Relaxed structures from a DFT study of interstitial H in amorphous InGaZnO4 (cooled at 3 K/ps)

They can include metastable forms and reference structures, such as a clean host or a free molecule. Learned potentials proposed many of the starting structures, and made any amorphous part.

A periodic cell (Ga24HIn24O96Zn24, charge +1), relaxed in r2SCAN:
169
Lattice="12.8569 0 0 0 12.8569 0 0 0 12.8569" pbc="T T T"
Ga 2.236 1.025 0.139
O 3.721 12.785 0.117
In 8.067 2.971 0.229
O 0.923 12.513 0.321
Zn 2.285 11.018 0.352
Zn 10.105 12.804 0.508
O 6.693 9.229 0.604
O 6.417 4.504 0.744
O 11.128 6.125 0.683
O 8.303 6.627 0.714
In 5.541 0.781 0.914
Zn 4.728 8.991 0.883
O 3.757 7.333 0.959
Ga 4.639 4.145 1.094
O 9.636 8.66 1.213
O 0.004 8.765 1.235
Zn 0.348 3.514 1.28
Zn 12.852 6.811 1.33
O 1.191 5.279 1.352
O 4.277 2.388 1.557
In 10.961 10.192 1.594
O 7.254 1.733 1.704
O 1.487 1.898 1.681
O 9.332 3.973 1.706
Zn 7.391 11.023 1.697
Ga 7.744 8.141 1.755
O 9.235 11.639 1.824
O 11.186 0.764 1.995
O 5.845 11.997 2.135
O 2.584 10.485 2.195
Zn 10.449 2.476 2.346
Ga 10.752 5.266 2.315
In 0.261 0.139 2.353
In 7.711 5.275 2.375
O 3.961 4.994 2.588
O 11.857 3.805 2.822
Ga 2.152 5.428 2.842
O 6.555 6.944 2.786
In 1.299 9.063 2.848
O 12.562 10.987 2.808
O 4.88 9.112 2.926
O 7.513 9.484 3.037
In 4.464 7.019 3.112
H 5.847 9.186 3.167
In 4.3 11.212 3.195
In 2.978 2.197 3.254
O 12.076 6.625 3.265
Ga 7.391 2.275 3.42
Zn 9.615 12.779 3.396
O 9.453 6.051 3.493
O 2.237 7.186 3.468
O 3.349 0.156 3.654
Zn 10.476 7.722 3.718
O 9.171 1.855 3.792
O 10.294 9.607 3.818
O 6.972 4.019 3.865
O 1.782 3.998 3.987
O 0.825 0.934 4.319
Ga 8.516 9.948 4.452
O 6.417 1.317 4.607
Zn 12.779 3.775 4.658
O 0.428 8.906 4.823
In 11.841 10.65 4.814
O 8.493 11.762 4.761
O 10.978 12.593 4.828
O 5.589 10.96 4.859
O 3.803 2.68 5.127
Zn 6.117 5.208 5.139
O 4.344 6.028 5.126
In 12.808 6.893 5.263
In 2.344 12.57 5.378
Ga 12.296 0.765 5.526
Zn 9.645 2.576 5.467
Zn 3.046 4.432 5.488
Zn 9.448 5.915 5.535
O 3.051 10.437 5.452
O 11.705 2.534 5.718
In 6.715 12.384 5.734
Ga 5.423 2.283 5.825
O 10.792 7.352 5.781
O 0.645 11.423 5.883
O 8.361 8.986 5.999
O 0.307 5.106 6.15
O 7.506 6.246 6.186
Ga 1.527 9.687 6.165
Ga 4.701 10.109 6.227
O 5.264 8.368 6.251
O 9.449 4.199 6.415
Zn 9.688 12.157 6.476
O 5.879 3.888 6.659
Ga 4.011 6.914 6.777
O 2.412 7.932 6.823
Ga 6.998 7.947 6.774
O 10.952 10.64 6.812
O 9.501 1.29 7.036
Zn 10.145 8.835 6.96
O 5.844 1.006 7.089
O 2.769 0.41 7.227
O 3.003 5.028 7.344
O 12.267 0.381 7.384
O 7.95 11.899 7.444
In 7.758 4.567 7.589
O 5.144 11.129 7.656
In 11.218 2.286 7.835
O 0.542 9.627 7.761
Ga 12.371 11.277 8.032
Zn 4.528 3.956 8.127
O 5.19 6.484 8.131
Zn 1.235 0.96 8.192
In 1.066 4.888 8.16
In 7.778 1.016 8.295
O 0.375 2.761 8.485
Ga 1.577 8.242 8.486
O 7.35 8.518 8.515
In 4.399 0.32 8.556
O 7.514 2.971 8.845
O 0.482 6.857 8.806
O 10.225 8.356 8.849
In 6.841 10.714 8.865
O 3.809 2.359 9.041
O 8.713 5.737 9.017
O 0.935 12.121 9.231
Ga 8.636 7.492 9.382
O 2.739 9.33 9.365
O 6.273 12.816 9.559
O 10.619 2.939 9.737
Zn 11.641 7.322 9.675
O 11.476 11.088 9.66
Ga 5.083 6.339 9.936
Ga 2.169 10.972 9.917
O 5.101 4.48 10.06
O 8.773 0.548 10.168
O 3.599 12.071 10.236
O 1.418 4.516 10.274
Zn 9.778 4.662 10.304
Zn 6.693 3.411 10.496
O 11.45 5.617 10.503
O 5.535 10.014 10.484
O 8.231 10.502 10.499
In 0.172 2.657 10.66
In 10.182 9.881 10.659
Ga 10.15 1.521 10.847
In 3.295 3.46 10.751
O 3.581 7.001 10.798
Zn 3.971 8.871 10.782
O 11.899 0.949 10.954
O 6.401 7.037 10.992
Ga 7.189 0.36 11.112
O 8.919 7.889 11.219
In 12.571 11.91 11.317
O 2.018 1.959 11.465
O 8.241 4.302 11.463
Ga 0.11 5.382 11.505
O 11.418 8.344 11.527
In 7.096 9.015 11.468
O 1.204 10.385 11.492
Ga 4.751 11.504 11.591
O 6.526 1.96 11.84
O 1.101 6.845 12.108
Zn 0.367 8.726 12.113
Zn 7.183 5.801 12.204
O 12.564 3.779 12.345
O 6.357 12.129 12.329
O 3.835 10.065 12.412
O 3.546 4.624 12.513
Ga 2.932 6.405 12.468
O 10.95 11.18 12.508
O 9.568 1.594 12.575
Ga 10.015 7.389 12.739

A periodic cell (Ga24HIn24O96Zn24, charge +1), relaxed in HSE06:
169
Lattice="12.8569 0 0 0 12.8569 0 0 0 12.8569" pbc="T T T"
O 3.709 12.801 0.122
Ga 2.227 1.036 0.15
In 8.058 2.97 0.224
O 0.916 12.53 0.337
Zn 2.297 11.043 0.375
Zn 10.104 12.813 0.522
O 6.712 9.233 0.589
O 6.415 4.51 0.733
O 11.118 6.126 0.692
O 8.304 6.642 0.71
In 5.53 0.782 0.917
O 3.794 7.331 0.937
Zn 4.741 9.004 0.876
Ga 4.64 4.146 1.088
O 9.661 8.648 1.247
Zn 0.35 3.521 1.286
Zn 12.844 6.798 1.343
O 0.026 8.751 1.254
O 1.189 5.279 1.369
O 4.279 2.392 1.563
In 10.948 10.209 1.599
O 7.233 1.748 1.701
O 1.49 1.899 1.697
O 9.312 3.973 1.702
Zn 7.386 11.024 1.712
Ga 7.742 8.145 1.751
O 9.232 11.645 1.834
O 11.185 0.776 2.001
O 5.823 11.991 2.119
O 2.577 10.49 2.223
Ga 10.731 5.263 2.31
In 0.247 0.141 2.354
Zn 10.439 2.484 2.362
In 7.696 5.282 2.355
O 3.966 5.005 2.575
O 11.842 3.814 2.826
Ga 2.162 5.426 2.844
O 6.551 6.951 2.766
O 12.533 10.996 2.802
In 1.314 9.047 2.851
O 4.886 9.121 2.918
O 7.519 9.483 3.039
In 4.469 7.024 3.081
H 5.849 9.19 3.155
In 4.299 11.219 3.204
In 2.988 2.187 3.254
O 12.065 6.62 3.276
Ga 7.393 2.292 3.415
O 2.27 7.194 3.425
Zn 9.614 12.783 3.41
O 9.434 6.062 3.466
O 3.354 0.156 3.682
Zn 10.466 7.73 3.68
O 9.167 1.862 3.796
O 6.962 4.034 3.84
O 10.295 9.615 3.833
O 1.788 4 3.989
O 0.815 0.902 4.317
Ga 8.52 9.949 4.452
O 6.452 1.332 4.623
Zn 12.78 3.779 4.667
O 0.435 8.883 4.817
In 11.845 10.649 4.81
O 8.485 11.758 4.769
O 10.974 12.582 4.84
O 5.57 10.991 4.874
O 3.83 2.689 5.098
Zn 6.115 5.206 5.142
O 4.347 6.047 5.118
In 12.744 6.891 5.269
In 2.337 12.555 5.384
Ga 12.295 0.751 5.526
Zn 9.659 2.555 5.489
Zn 3.071 4.434 5.476
Zn 9.408 5.924 5.501
O 3.052 10.439 5.478
O 11.719 2.519 5.742
In 6.72 12.394 5.731
Ga 5.432 2.282 5.824
O 10.758 7.355 5.768
O 0.649 11.402 5.858
O 8.352 8.995 5.998
O 0.282 5.124 6.155
O 7.487 6.256 6.195
Ga 1.527 9.673 6.156
Ga 4.703 10.123 6.242
O 5.27 8.387 6.266
O 9.403 4.207 6.362
Zn 9.685 12.143 6.484
O 5.88 3.885 6.657
Ga 4.022 6.934 6.763
O 2.43 7.945 6.838
Ga 6.999 7.958 6.776
O 10.961 10.634 6.814
Zn 10.134 8.835 6.963
O 5.842 0.998 7.082
O 9.517 1.282 7.06
O 2.777 0.412 7.217
O 2.985 4.999 7.335
O 12.283 0.354 7.379
O 7.938 11.909 7.446
In 7.765 4.564 7.577
O 0.544 9.621 7.75
O 5.146 11.119 7.68
In 11.245 2.231 7.856
Ga 12.374 11.258 8.043
Zn 4.522 3.96 8.127
O 5.162 6.478 8.128
Zn 1.246 0.939 8.198
In 1.067 4.883 8.151
In 7.778 1.016 8.296
O 0.376 2.741 8.505
Ga 1.575 8.241 8.481
O 7.356 8.518 8.513
In 4.403 0.319 8.551
O 7.505 2.969 8.82
O 0.49 6.85 8.798
O 10.218 8.339 8.853
In 6.843 10.721 8.873
O 8.712 5.731 9.009
O 3.827 2.35 9.057
O 0.93 12.107 9.236
Ga 8.624 7.481 9.389
O 2.698 9.327 9.401
O 6.272 12.822 9.552
O 10.613 2.917 9.724
Zn 11.64 7.305 9.672
O 11.483 11.072 9.674
Ga 5.093 6.337 9.93
Ga 2.159 10.976 9.946
O 5.096 4.482 10.059
O 8.759 0.559 10.17
O 3.603 12.063 10.23
O 1.425 4.505 10.253
Zn 9.788 4.651 10.288
Zn 6.701 3.42 10.479
O 11.463 5.607 10.508
O 5.549 10.015 10.495
O 8.242 10.474 10.482
In 10.185 9.859 10.642
In 0.183 2.643 10.669
In 3.296 3.459 10.745
Ga 10.145 1.516 10.849
O 3.616 7.011 10.808
Zn 3.973 8.885 10.777
O 11.897 0.943 10.953
O 6.434 7.032 10.958
Ga 7.17 0.389 11.104
O 8.929 7.887 11.223
In 12.554 11.905 11.335
O 2.023 1.971 11.476
O 8.248 4.293 11.46
Ga 0.136 5.374 11.487
O 11.419 8.349 11.532
In 7.105 9.006 11.458
O 1.192 10.405 11.52
Ga 4.752 11.506 11.585
O 6.523 1.979 11.834
O 1.12 6.833 12.101
Zn 0.368 8.721 12.135
Zn 7.205 5.803 12.193
O 12.592 3.777 12.334
O 6.339 12.16 12.317
O 3.838 10.08 12.415
O 3.55 4.621 12.505
Ga 2.952 6.407 12.46
O 10.947 11.183 12.522
O 9.554 1.593 12.57
Ga 10.022 7.4 12.749

A periodic cell (Ga24HIn24O96Zn24, charge +1), relaxed in r2SCAN:
169
Lattice="12.8569 0 0 0 12.8569 0 0 0 12.8569" pbc="T T T"
O 3.827 12.67 0.077
Ga 2.505 1.167 0.23
In 8.029 2.992 0.261
Zn 2.383 11.135 0.328
O 1.092 12.65 0.305
O 9.858 8.701 0.529
Zn 10.183 12.808 0.503
O 11.124 6.186 0.747
O 6.63 9.351 0.69
O 6.418 4.467 0.784
O 3.84 7.142 0.901
Ga 4.625 4.074 1.023
H 9.128 8.25 1.007
Zn 4.343 9.012 0.974
In 5.551 0.622 1.064
Zn 0.064 6.826 1.111
O 7.833 6.931 1.12
O 0.075 8.759 1.123
O 4.141 2.228 1.208
Zn 0.35 3.547 1.214
O 1.241 5.288 1.33
Zn 7.468 11.006 1.34
In 11.098 10.134 1.517
O 7.197 1.719 1.723
O 1.524 2.012 1.698
O 9.328 4.002 1.712
O 9.272 11.562 1.741
O 11.233 0.727 1.988
O 2.808 10.234 2.029
Ga 6.76 8.114 2.205
In 0.355 0.222 2.308
Zn 10.431 2.433 2.3
O 6.013 11.857 2.258
Ga 10.808 5.275 2.36
In 7.717 5.262 2.45
O 3.899 4.563 2.629
O 12.817 11.031 2.731
O 11.843 3.735 2.775
O 5.039 8.817 2.799
In 1.245 9.16 2.824
In 3.048 2.493 3.139
Ga 1.37 5.618 3.102
In 4.185 6.736 3.051
O 8.049 8.981 3.214
In 4.43 10.973 3.209
O 6.281 6.553 3.306
O 12.412 6.252 3.366
O 2.169 7.263 3.372
Zn 9.583 12.635 3.37
O 3.473 0.071 3.461
Ga 7.416 2.198 3.456
O 9.527 6.049 3.521
O 10.815 9.409 3.456
O 9.19 1.735 3.767
Zn 9.674 7.973 3.801
O 7.091 3.926 3.958
O 1.643 4.1 4.125
O 0.869 0.991 4.289
O 6.367 1.238 4.607
Ga 7.688 10.027 4.633
Zn 12.664 3.793 4.737
In 11.896 10.615 4.723
O 8.429 11.717 4.789
O 10.993 12.538 4.784
O 0.477 8.89 4.861
O 5.901 10.707 4.868
Zn 6.11 5.335 5.003
O 3.74 2.596 5.119
O 4.216 5.97 5.151
In 2.461 12.678 5.216
In 12.476 7.018 5.322
O 3.221 10.446 5.33
Zn 9.67 2.492 5.437
Ga 12.349 0.695 5.468
Zn 3.05 4.407 5.477
Zn 9.427 5.846 5.542
O 11.707 2.455 5.729
O 10.502 7.488 5.737
O 0.778 11.444 5.681
Ga 5.425 2.309 5.778
In 6.684 12.403 5.889
O 8.121 9.06 6.133
Ga 1.628 9.754 6.09
O 0.028 5.215 6.245
O 7.504 6.218 6.209
Ga 4.766 10.027 6.242
O 5.237 8.293 6.284
O 9.45 4.126 6.362
Zn 9.712 12.111 6.421
O 5.841 3.919 6.593
Ga 3.968 6.867 6.785
O 2.472 8.019 6.835
O 11.015 10.631 6.759
Ga 6.902 7.819 6.938
Zn 9.949 8.984 6.953
O 5.9 1.095 7.13
O 9.558 1.242 7.05
O 2.863 0.291 7.163
O 12.363 0.324 7.333
O 2.971 5.046 7.356
In 7.748 4.508 7.517
O 5.325 11.179 7.529
O 8.036 11.883 7.521
O 0.662 9.762 7.729
In 11.273 2.221 7.847
Ga 12.415 11.318 8.009
Zn 1.36 0.96 8.117
Zn 4.534 3.961 8.069
In 1.023 4.909 8.088
O 5.237 6.496 8.119
In 7.878 1.008 8.357
In 4.467 0.343 8.55
O 0.422 2.716 8.459
Ga 1.622 8.318 8.463
O 7.319 8.453 8.634
O 0.51 6.92 8.78
O 10.191 8.434 8.825
O 3.752 2.358 8.945
O 7.578 2.974 8.856
O 8.784 5.711 8.893
In 6.934 10.67 8.931
O 1.035 12.218 9.285
Ga 8.688 7.448 9.37
O 2.804 9.363 9.367
Zn 11.69 7.445 9.508
O 11.54 11.227 9.631
O 6.355 12.79 9.585
O 10.654 3.01 9.732
Ga 5.12 6.324 9.937
Ga 2.268 11.023 9.908
O 5.141 4.459 9.978
O 8.855 0.561 10.239
O 1.37 4.543 10.194
O 3.753 12.05 10.196
Zn 9.745 4.692 10.269
Zn 6.775 3.5 10.503
O 5.67 9.972 10.528
In 0.298 2.623 10.649
O 8.305 10.361 10.605
In 3.354 3.451 10.677
O 3.557 6.968 10.713
Zn 4.078 8.824 10.733
In 10.287 10.051 10.683
O 11.287 5.929 10.779
Ga 10.187 1.626 10.907
O 11.923 1.021 10.98
Ga 7.231 0.417 11.149
O 6.31 7.02 11.128
O 8.905 7.522 11.22
O 11.618 8.499 11.277
In 12.711 12.028 11.307
Ga 0.124 5.398 11.406
O 2.133 1.98 11.487
O 8.264 4.405 11.527
O 1.287 10.478 11.471
In 7.194 8.886 11.63
Ga 4.864 11.444 11.591
O 6.583 2.018 11.792
O 1.117 6.85 12.049
Zn 0.543 8.802 12.027
Ga 10.47 7.26 12.222
O 12.573 3.816 12.261
O 3.837 10.02 12.304
O 3.57 4.583 12.421
Zn 7.284 5.921 12.375
Ga 2.95 6.341 12.399
O 6.476 12.128 12.383
O 11.096 11.239 12.482
O 9.599 1.647 12.64

A periodic cell (Ga24HIn24O96Zn24, charge +1), relaxed in HSE06:
169
Lattice="12.8569 0 0 0 12.8569 0 0 0 12.8569" pbc="T T T"
O 3.824 12.693 0.078
Ga 2.499 1.175 0.24
In 8.027 2.988 0.257
Zn 2.392 11.155 0.341
O 1.09 12.666 0.321
O 9.878 8.688 0.543
Zn 10.194 12.813 0.517
O 11.12 6.179 0.738
O 6.656 9.347 0.675
O 6.419 4.469 0.774
O 3.84 7.143 0.903
Ga 4.632 4.078 1.014
H 9.133 8.247 1
Zn 4.323 9.014 0.974
In 5.545 0.62 1.073
Zn 0.052 6.822 1.12
O 7.831 6.93 1.118
O 0.076 8.756 1.135
O 4.151 2.235 1.228
Zn 0.35 3.554 1.219
O 1.236 5.291 1.336
Zn 7.471 11.005 1.341
In 11.098 10.135 1.522
O 7.182 1.729 1.721
O 1.536 2.016 1.715
O 9.312 4.001 1.708
O 9.279 11.565 1.748
O 11.25 0.743 1.985
O 2.81 10.227 2.034
Ga 6.764 8.119 2.194
O 6.003 11.849 2.241
In 0.354 0.221 2.313
Zn 10.429 2.438 2.319
Ga 10.785 5.268 2.341
In 7.705 5.268 2.436
O 3.897 4.582 2.611
O 12.819 11.031 2.726
O 11.83 3.75 2.777
O 5.048 8.826 2.787
In 1.246 9.164 2.821
In 4.188 6.746 3.045
In 3.052 2.551 3.124
Ga 1.371 5.63 3.101
O 8.04 8.988 3.216
In 4.437 10.967 3.213
O 6.272 6.56 3.288
O 12.419 6.254 3.366
O 2.177 7.27 3.352
Zn 9.574 12.635 3.383
O 3.495 0.016 3.505
Ga 7.417 2.209 3.451
O 9.522 6.059 3.497
O 10.817 9.427 3.458
O 9.188 1.742 3.771
Zn 9.674 7.987 3.788
O 7.077 3.937 3.929
O 1.642 4.115 4.123
O 0.864 0.955 4.291
O 6.401 1.251 4.628
Ga 7.685 10.038 4.629
Zn 12.66 3.807 4.747
In 11.908 10.617 4.717
O 8.416 11.724 4.8
O 10.994 12.528 4.786
O 0.483 8.875 4.853
O 5.902 10.707 4.877
Zn 6.108 5.337 4.997
O 3.764 2.616 5.078
O 4.216 5.985 5.151
In 2.455 12.653 5.224
In 12.465 7.015 5.306
O 3.221 10.426 5.362
Ga 12.344 0.69 5.467
Zn 9.68 2.473 5.459
Zn 3.058 4.412 5.473
Zn 9.408 5.847 5.512
O 11.719 2.449 5.749
O 10.505 7.479 5.72
O 0.783 11.419 5.676
Ga 5.427 2.309 5.776
In 6.675 12.403 5.896
O 8.143 9.066 6.114
Ga 1.627 9.733 6.088
O 7.496 6.224 6.211
O 9.416 4.131 6.326
O 0.024 5.234 6.251
O 5.248 8.294 6.326
Ga 4.771 10.024 6.253
Zn 9.707 12.098 6.426
O 5.846 3.916 6.59
Ga 3.973 6.868 6.788
O 11.021 10.627 6.753
Ga 6.935 7.843 6.912
O 2.481 8.015 6.852
Zn 9.972 8.969 6.948
O 5.886 1.086 7.122
O 9.572 1.236 7.073
O 2.868 0.312 7.154
O 12.37 0.304 7.327
O 2.948 5.022 7.344
In 7.753 4.509 7.506
O 5.337 11.173 7.532
O 8.024 11.895 7.523
O 0.657 9.749 7.721
In 11.292 2.179 7.866
Ga 12.413 11.299 8.011
Zn 1.355 0.938 8.119
Zn 4.545 4 8.081
In 1.021 4.911 8.086
O 5.183 6.442 8.139
In 7.877 1.011 8.357
O 0.416 2.699 8.481
Ga 1.616 8.316 8.463
In 4.463 0.363 8.55
O 7.324 8.45 8.616
O 7.561 2.972 8.829
O 0.513 6.914 8.783
O 10.189 8.41 8.818
O 8.771 5.706 8.895
In 6.929 10.678 8.932
O 3.778 2.37 8.961
O 1.028 12.202 9.29
Ga 8.678 7.444 9.372
O 2.767 9.361 9.397
Zn 11.686 7.429 9.509
O 11.542 11.208 9.636
O 6.35 12.8 9.578
O 10.638 2.988 9.72
Ga 2.262 11.027 9.932
O 5.138 4.459 10.012
Ga 5.114 6.318 9.957
O 8.842 0.568 10.234
O 1.363 4.537 10.183
O 3.755 12.05 10.186
Zn 9.748 4.684 10.26
Zn 6.787 3.503 10.491
O 5.676 9.98 10.525
O 8.313 10.337 10.583
In 0.306 2.613 10.66
In 3.352 3.453 10.678
O 3.575 6.98 10.748
Zn 4.073 8.841 10.733
In 10.289 10.04 10.68
O 11.292 5.922 10.783
Ga 10.184 1.616 10.905
O 11.924 1.015 10.972
Ga 7.219 0.433 11.14
O 6.338 7.024 11.103
O 8.915 7.536 11.218
O 11.616 8.499 11.274
In 12.697 12.023 11.311
Ga 0.131 5.392 11.402
O 2.136 1.995 11.499
O 8.271 4.398 11.53
O 1.279 10.495 11.495
In 7.19 8.89 11.616
Ga 4.865 11.455 11.584
O 6.594 2.031 11.785
Zn 0.532 8.806 12.04
O 1.116 6.841 12.053
Ga 10.475 7.26 12.218
O 12.59 3.81 12.254
O 3.846 10.04 12.305
O 3.564 4.581 12.421
Zn 7.292 5.922 12.367
Ga 2.945 6.338 12.412
O 6.462 12.149 12.37
O 11.097 11.233 12.486
O 9.588 1.638 12.629

A periodic cell (Ga24HIn24O96Zn24, charge -1), relaxed in r2SCAN:
169
Lattice="12.8569 0 0 0 12.8569 0 0 0 12.8569" pbc="T T T"
O 3.858 12.664 0.125
Ga 2.551 1.192 0.247
In 8.033 2.955 0.227
Ga 9.652 7.389 0.201
O 9.771 9.185 0.258
Zn 2.407 11.11 0.336
O 1.164 12.679 0.349
Zn 10.26 0.005 0.556
O 6.463 4.497 0.708
O 6.671 9.283 0.706
Zn 12.845 6.901 0.85
O 3.867 7.152 0.865
Ga 4.686 4.077 0.956
O 10.974 6.369 1.005
O 8.035 6.862 1.049
O 0.13 8.808 1.031
Zn 4.382 9.016 0.96
In 5.522 0.546 1.202
O 4.158 2.243 1.193
Zn 0.323 3.604 1.204
Zn 7.559 10.956 1.335
O 1.01 5.386 1.47
In 11.161 10.156 1.475
O 7.14 1.725 1.724
O 1.527 2.093 1.681
O 9.256 3.901 1.696
O 9.304 11.633 1.772
O 11.307 0.838 2.001
O 2.819 10.185 2.028
Ga 6.819 8.112 2.209
In 0.397 0.245 2.32
Zn 10.433 2.495 2.33
O 6.059 11.733 2.275
In 7.782 5.198 2.431
O 3.977 4.592 2.56
Ga 10.994 5.456 2.653
O 12.826 11.042 2.73
O 5.065 8.784 2.804
In 1.204 9.149 2.817
O 11.833 3.795 2.858
In 4.174 6.733 3.001
In 3.025 2.678 3.085
O 6.315 6.521 3.146
Ga 1.209 5.762 3.22
In 4.436 10.895 3.24
O 8.063 8.934 3.292
O 3.55 0.004 3.42
Ga 7.425 2.198 3.45
O 2.182 7.313 3.374
O 10.86 9.357 3.381
Zn 9.565 12.63 3.409
O 9.485 6.037 3.586
O 12.352 6.342 3.719
O 9.185 1.72 3.784
O 7.055 3.92 3.95
Zn 9.722 7.976 3.887
O 1.676 4.178 4.097
O 0.912 1.056 4.279
O 6.361 1.224 4.582
Ga 7.634 9.978 4.7
In 11.88 10.543 4.713
Zn 12.721 3.659 4.757
O 8.408 11.669 4.803
O 10.999 12.476 4.777
O 0.474 8.899 4.939
O 5.871 10.685 4.912
Zn 6.11 5.354 4.972
O 3.73 2.61 5.075
O 4.229 6.004 5.119
In 2.536 12.751 5.177
Zn 9.732 2.458 5.446
O 3.219 10.506 5.373
Ga 12.444 0.518 5.487
Zn 3.04 4.438 5.495
O 0.764 11.556 5.548
Zn 9.432 5.864 5.599
Ga 5.42 2.312 5.743
O 11.748 2.298 5.732
In 12.518 7.021 5.804
O 10.472 7.511 5.783
In 6.676 12.391 5.896
Ga 1.619 9.845 6.103
O 0.004 4.977 6.223
O 7.478 6.22 6.203
O 8.035 9.056 6.233
O 9.447 4.111 6.336
O 5.217 8.315 6.285
Ga 4.726 10.044 6.332
Zn 9.711 12.088 6.401
O 5.816 3.93 6.551
Ga 3.921 6.914 6.767
O 10.981 10.583 6.767
O 2.495 8.121 6.893
O 9.564 1.205 7.031
Ga 6.824 7.767 7.044
Zn 9.86 8.966 7.023
O 5.899 1.101 7.096
O 2.871 0.284 7.163
O 2.948 5.115 7.343
O 12.348 0.222 7.39
In 7.742 4.494 7.483
O 8.056 11.873 7.516
O 5.372 11.211 7.555
O 0.721 9.951 7.748
In 11.312 2.144 7.837
O 0.21 7.059 7.939
Zn 4.526 4.011 8.036
Zn 1.362 0.919 8.134
In 0.927 4.94 8.078
O 5.266 6.531 8.071
Ga 12.271 11.261 8.095
In 7.916 0.99 8.359
In 4.511 0.359 8.548
O 0.436 2.663 8.494
Ga 1.585 8.441 8.532
O 7.29 8.398 8.732
O 7.524 2.945 8.776
O 10.157 8.367 8.826
O 3.818 2.383 8.91
O 8.708 5.682 8.924
In 7.021 10.668 8.95
O 3.026 9.625 9.116
Ga 8.718 7.419 9.448
Zn 11.755 7.429 9.411
O 1.072 12.347 9.438
O 6.397 12.803 9.579
O 10.571 2.899 9.654
O 11.527 11.14 9.752
O 5.192 4.512 9.94
Ga 5.155 6.378 9.898
Ga 2.345 11.12 9.885
H 1.16 8.068 10.004
O 1.543 4.559 10.101
O 11.694 5.561 10.059
O 8.865 0.517 10.234
Zn 9.884 4.693 10.171
O 3.805 12.182 10.258
Zn 6.848 3.534 10.443
O 5.72 10.039 10.529
In 0.354 2.617 10.647
In 3.419 3.461 10.639
O 3.589 7.061 10.634
Zn 4.064 8.947 10.602
O 8.399 10.288 10.581
Ga 10.201 1.574 10.897
In 10.37 9.899 11.009
O 11.956 1.061 11.064
Ga 7.244 0.439 11.159
Ga 0.226 5.396 11.238
O 6.253 7.038 11.189
O 11.724 8.326 11.157
O 8.86 7.388 11.325
In 12.782 12.056 11.308
O 2.192 2.023 11.506
O 8.379 4.359 11.467
O 1.398 10.514 11.46
In 7.201 8.906 11.603
Ga 4.9 11.489 11.614
O 6.599 2.066 11.724
Zn 0.586 8.789 11.784
O 1.187 6.77 12.04
O 12.64 3.888 12.214
Zn 7.315 5.844 12.237
Ga 3.043 6.394 12.308
O 3.902 10.028 12.29
O 3.609 4.617 12.382
O 6.51 12.159 12.415
O 9.575 1.607 12.613
O 11.238 11.373 12.551
